Relaxed structures: P212121 BeO2H2(001) on F-43m BP(100)

1 cell of BeO2H2(001) on 2 of BP(100), with [010] along [001]; the film is strained by +2.1% and −0.8% in the plane and −0.3% along its normal. The learned potential PET-MAD placed the film on the substrate, for up to three pairs of terminations. DFT then relaxed up to 6 Å on each side of the interface, with the rest of the substrate held and the rest of the film rigid, and the same atoms of each slab alone.

The interface (20 B, 10 Be, 20 H, 20 O and 20 P atoms), relaxed in r2SCAN+rVV10:
90
Lattice="3.201 3.201 0 -3.201 3.201 0 0 0 53.76" pbc="T T F"
B 3.195 3.197 6.912
P -0.001 1.741 7.186
P 0.002 4.653 7.189
B -1.598 1.602 8.385
B 1.6 1.599 8.382
P -1.596 3.201 9.528
P 1.599 3.201 9.527
B 0 0 10.652
B 0.001 3.202 10.653
P 0 1.601 11.783
P 0 4.802 11.783
B -1.601 1.601 12.915
B 1.601 1.601 12.915
P -1.6 3.201 14.047
P 1.6 3.201 14.047
B 0 0 15.178
B 0 3.201 15.178
P 0 1.601 16.31
P 0 4.802 16.31
B -1.601 1.601 17.442
B 1.601 1.601 17.442
P -1.6 3.201 18.574
P 1.6 3.201 18.574
B 0 0 19.706
B 0 3.201 19.706
P 0 1.601 20.837
P 0 4.802 20.837
B -1.601 1.601 21.969
B 1.601 1.601 21.969
P -1.6 3.202 23.104
P 1.599 3.201 23.103
B -0.001 3.204 24.241
B 3.198 3.202 24.232
P 0.002 1.596 25.369
P 0.003 4.811 25.374
B 1.594 1.637 26.499
B 1.605 4.776 26.508
P -1.488 3.205 27.577
P 1.717 3.195 27.714
H -2.567 3.219 28.488
B 0.081 3.349 28.642
O 0.001 3.649 29.95
H 1.142 5.118 30.744
Be -1.257 3.894 30.813
H 1.233 2.731 30.877
O -2.167 2.754 31.219
O 1.669 2.076 31.458
Be -0.218 5.842 32.274
H 0.14 1.547 32.557
O -0.458 0.873 32.907
O 0.116 4.708 33.379
H -0.449 3.944 33.601
Be 1.618 4.488 33.984
H 2.096 2.482 34.619
O -1.099 2.634 34.73
O 1.551 3.192 35.013
H -1.777 3.228 35.113
Be 0.207 2.67 35.732
H -0.354 0.651 36.1
O 0.476 1.146 36.254
O -0.185 3.699 36.937
H 0.368 4.489 37.095
Be -1.706 3.965 37.474
H 0.979 2.773 38.09
O -2.227 2.622 38.201
O 1.526 2.063 38.481
H -1.551 2.028 38.585
Be -0.332 5.79 39.2
H 0.229 1.409 39.569
O -0.599 0.912 39.723
O 0.061 4.755 40.402
H -0.495 3.967 40.561
Be 1.581 4.492 40.941
H 2.096 2.482 41.557
O -1.099 2.634 41.667
O 1.551 3.192 41.95
H -1.777 3.228 42.051
Be 0.205 2.665 42.673
H -0.316 0.607 43.038
O 0.482 1.143 43.196
O -0.183 3.695 43.881
H 0.377 4.472 44.047
Be -1.677 4.004 44.418
H 0.784 2.686 45.116
O -2.261 2.725 45.219
O 1.583 2.166 45.307
H -1.646 2.145 45.771
Be 2.739 3.054 45.799
O -0.8 1.104 46.571
H -0.027 1.584 46.876

The strained slab of P212121 BeO2H2(001) alone (10 Be, 20 H and 20 O atoms), relaxed in r2SCAN+rVV10:
50
Lattice="3.201 3.201 0 -3.201 3.201 0 0 0 30.24" pbc="T T F"
H 0.44 4.295 6.552
O -0.028 3.523 6.879
H 1.024 2.676 7.687
Be -1.275 3.863 7.662
O 1.6 2.065 8.245
O -2.158 2.708 8.157
H -1.643 1.904 8.346
Be -0.321 5.848 9.049
H 0.147 1.505 9.41
O -0.623 0.939 9.59
O 0.021 4.79 10.257
H -0.512 3.99 10.422
Be 1.542 4.531 10.793
H 2.063 2.518 11.413
O -1.132 2.669 11.524
O 1.519 3.228 11.807
H -1.809 3.264 11.907
Be 0.175 2.705 12.526
H -0.386 0.686 12.895
O 0.444 1.181 13.048
O -0.217 3.735 13.731
H 0.336 4.525 13.89
Be -1.738 4 14.268
H 0.946 2.808 14.885
O -2.26 2.658 14.995
O 1.493 2.098 15.275
H -1.583 2.063 15.379
Be -0.365 5.826 15.995
H 0.197 1.445 16.364
O -0.631 0.948 16.517
O 0.029 4.79 17.196
H -0.527 4.003 17.355
Be 1.549 4.527 17.735
H 2.063 2.518 18.351
O -1.132 2.669 18.462
O 1.519 3.228 18.744
H -1.809 3.264 18.845
Be 0.172 2.701 19.467
H -0.348 0.643 19.833
O 0.45 1.179 19.99
O -0.216 3.731 20.675
H 0.345 4.507 20.841
Be -1.71 4.039 21.212
H 0.751 2.721 21.91
O -2.293 2.76 22.014
O 1.551 2.201 22.102
H -1.678 2.181 22.566
Be 2.706 3.09 22.593
O -0.832 1.14 23.365
H -0.06 1.62 23.671

The interface (20 B, 10 Be, 20 H, 20 O and 20 P atoms), relaxed in r2SCAN+rVV10:
90
Lattice="3.201 3.201 0 -3.201 3.201 0 0 0 53.76" pbc="T T F"
B 3.195 3.197 6.603
P -0.001 1.741 6.878
P 0.002 4.653 6.88
B -1.598 1.602 8.076
B 1.6 1.599 8.073
P -1.596 3.201 9.219
P 1.599 3.201 9.218
B 0 0 10.343
B 0.001 3.202 10.344
P 0 1.601 11.475
P 0 4.802 11.475
B -1.601 1.601 12.606
B 1.601 1.601 12.606
P -1.6 3.201 13.738
P 1.6 3.201 13.738
B 0 0 14.87
B 0 3.201 14.87
P 0 1.601 16.002
P 0 4.802 16.002
B -1.601 1.601 17.133
B 1.601 1.601 17.133
P -1.6 3.201 18.265
P 1.6 3.201 18.265
B 0 0 19.397
B 0 3.201 19.397
P 0 1.601 20.528
P 0 4.802 20.528
B -1.601 1.601 21.66
B 1.601 1.601 21.66
P -1.602 3.201 22.796
P 1.598 3.202 22.793
B -0.001 3.2 23.93
B 3.194 3.203 23.924
P 0 1.597 25.065
P -0.003 4.808 25.059
B 1.601 1.627 26.203
B 1.588 4.774 26.187
P -1.482 3.2 27.278
P 1.734 3.218 27.391
H -2.514 3.185 28.238
B 0.103 3.035 28.314
O 0.032 2.693 29.609
H 1.497 3.352 30.428
Be -1.063 2.24 30.555
O 1.986 3.967 31.011
O -1.772 3.27 31.485
H -1.307 4.122 31.562
Be -0.096 0.283 32.069
H -0.561 2.312 32.838
O -0.561 5.344 32.815
O 0.01 1.577 33.11
H 0.142 4.745 33.122
Be 1.366 2.087 33.835
H 1.88 4.139 34.22
O 1.079 3.606 34.363
O -1.462 4.247 35.042
H -2.018 3.46 35.201
Be 0.058 3.984 35.581
H 0.572 1.975 36.197
O 0.578 5.327 36.308
O 0.028 2.685 36.591
H -0.099 5.922 36.691
Be -1.316 2.163 37.309
H 1.324 3.345 37.678
O 2.154 3.84 37.832
O -1.708 3.192 38.515
H -1.155 3.982 38.673
Be -0.028 0.256 39.052
H -0.545 2.266 39.668
O -0.549 5.316 39.779
O 0.002 1.556 40.059
H 0.127 4.722 40.163
Be 1.345 2.082 40.778
H 1.907 4.103 41.147
O 1.079 3.606 41.301
O -1.462 4.247 41.98
H -2.018 3.46 42.139
Be 0.049 3.976 42.513
H 0.574 1.995 43.244
O 0.558 5.336 43.232
O -0.01 2.708 43.549
H -0.183 5.894 43.507
Be -1.358 2.248 44.296
H 1.196 3.452 44.753
O 2.041 3.922 44.872
O -1.838 3.338 45.372
Be 3.08 3.156 45.746
H -1.292 4.037 45.831
O -0.612 5.239 46.629
H 0.079 4.824 47.148

The strained slab of P212121 BeO2H2(001) alone (10 Be, 20 H and 20 O atoms), relaxed in r2SCAN+rVV10:
50
Lattice="3.201 3.201 0 -3.201 3.201 0 0 0 32" pbc="T T F"
H 0.491 2.076 7.009
O 0.075 2.761 7.536
H 1.287 3.438 8.331
Be -1.04 2.262 8.424
O 1.985 3.978 8.798
O -1.803 3.297 9.305
H -1.332 4.142 9.436
Be -0.134 0.289 9.876
O -0.596 5.349 10.63
H -0.597 2.314 10.681
O -0.022 1.578 10.94
H 0.113 4.762 10.947
Be 1.334 2.091 11.659
H 1.856 4.139 12.043
O 1.051 3.611 12.184
O -1.49 4.252 12.863
H -2.046 3.465 13.022
Be 0.03 3.989 13.402
H 0.544 1.98 14.018
O 0.55 5.332 14.129
O 0 2.69 14.412
H -0.127 5.927 14.512
Be -1.344 2.167 15.13
H 1.296 3.349 15.499
O 2.126 3.845 15.652
O -1.737 3.196 16.336
H -1.183 3.987 16.494
Be -0.057 0.261 16.872
H -0.573 2.27 17.489
O -0.578 5.321 17.6
O -0.026 1.56 17.88
H 0.099 4.726 17.984
Be 1.317 2.087 18.599
H 1.879 4.108 18.968
O 1.051 3.611 19.122
O -1.49 4.252 19.8
H -2.046 3.465 19.96
Be 0.021 3.98 20.334
H 0.546 1.999 21.065
O 0.53 5.341 21.053
H -0.212 5.899 21.328
O -0.038 2.713 21.37
Be -1.386 2.253 22.117
H 1.168 3.456 22.574
O 2.013 3.927 22.692
O -1.866 3.343 23.193
Be 3.052 3.161 23.567
H -1.32 4.042 23.652
O -0.64 5.244 24.45
H 0.05 4.829 24.969

The interface (20 B, 10 Be, 20 H, 20 O and 20 P atoms), relaxed in r2SCAN+rVV10:
90
Lattice="3.201 3.201 0 -3.201 3.201 0 0 0 56" pbc="T T F"
P 0.001 4.794 7.557
B -1.128 4.801 9.027
B 1.129 4.803 9.03
P -1.6 3.201 10.006
P 1.602 3.201 10.004
B 0.001 0.044 11.16
B 0.001 3.156 11.161
P 0 1.599 12.311
P 0.001 4.801 12.273
B -1.601 1.601 13.424
B 1.601 1.601 13.424
P -1.6 3.201 14.555
P 1.6 3.201 14.555
B 0 0 15.687
B 0 3.201 15.687
P 0 1.601 16.819
P 0 4.802 16.819
B -1.601 1.601 17.95
B 1.601 1.601 17.95
P -1.6 3.201 19.082
P 1.6 3.201 19.082
B 0 0 20.214
B 0 3.201 20.214
P 0 1.601 21.346
P 0 4.802 21.346
B -1.601 1.601 22.477
B 1.601 1.601 22.477
P -1.6 3.201 23.609
P 1.6 3.201 23.609
B 0 0.001 24.744
B 0 3.204 24.738
P 0.002 1.61 25.869
P -0.001 4.8 25.879
B -1.593 1.605 26.997
B 1.595 1.603 27.007
P -1.629 3.214 28.149
P 1.634 3.229 28.148
B 0.006 2.93 29.076
B -0.008 0.019 29.374
O -0.033 5.277 30.325
P 0.013 1.692 30.469
H 0.906 5.053 30.6
Be -1.215 5.096 31.609
H -1.028 2.987 31.883
O -0.845 3.791 32.4
H 2.371 3.88 32.62
O 1.832 3.078 32.675
Be 0.386 3.404 33.418
H -0.009 5.43 34.015
O -0.054 2.054 34.149
O 0.515 4.703 34.385
H 0.639 1.444 34.452
Be -1.339 2.001 35.139
H -0.85 4.069 35.529
O -1.641 3.521 35.67
O 2.221 4.162 36.349
H 1.665 3.375 36.508
Be 0.54 0.698 36.888
H 1.054 5.091 37.504
O 1.06 2.041 37.614
O 0.51 5.801 37.897
H 0.383 2.636 37.998
Be -0.834 5.278 38.616
H -1.395 3.259 38.985
O -0.565 3.754 39.138
O 1.974 3.106 39.821
H -0.673 0.695 39.98
Be 0.453 3.372 40.358
H -0.063 5.381 40.975
O -0.068 2.03 41.085
O 0.484 4.671 41.365
H 0.609 1.435 41.469
Be -1.374 1.997 42.085
H -0.812 4.018 42.454
O -1.641 3.521 42.607
O 2.221 4.162 43.286
H 1.665 3.375 43.445
Be 0.531 0.689 43.819
O 1.04 2.049 44.539
H 1.056 5.11 44.55
H 0.298 2.607 44.813
O 0.472 5.824 44.855
Be -0.876 5.364 45.602
H -1.523 3.366 46.059
O -0.678 3.836 46.178
O 1.845 3.253 46.678
Be 0.361 3.071 47.053
H 2.391 3.951 47.137
O -0.13 1.952 47.936
H 0.561 1.538 48.455
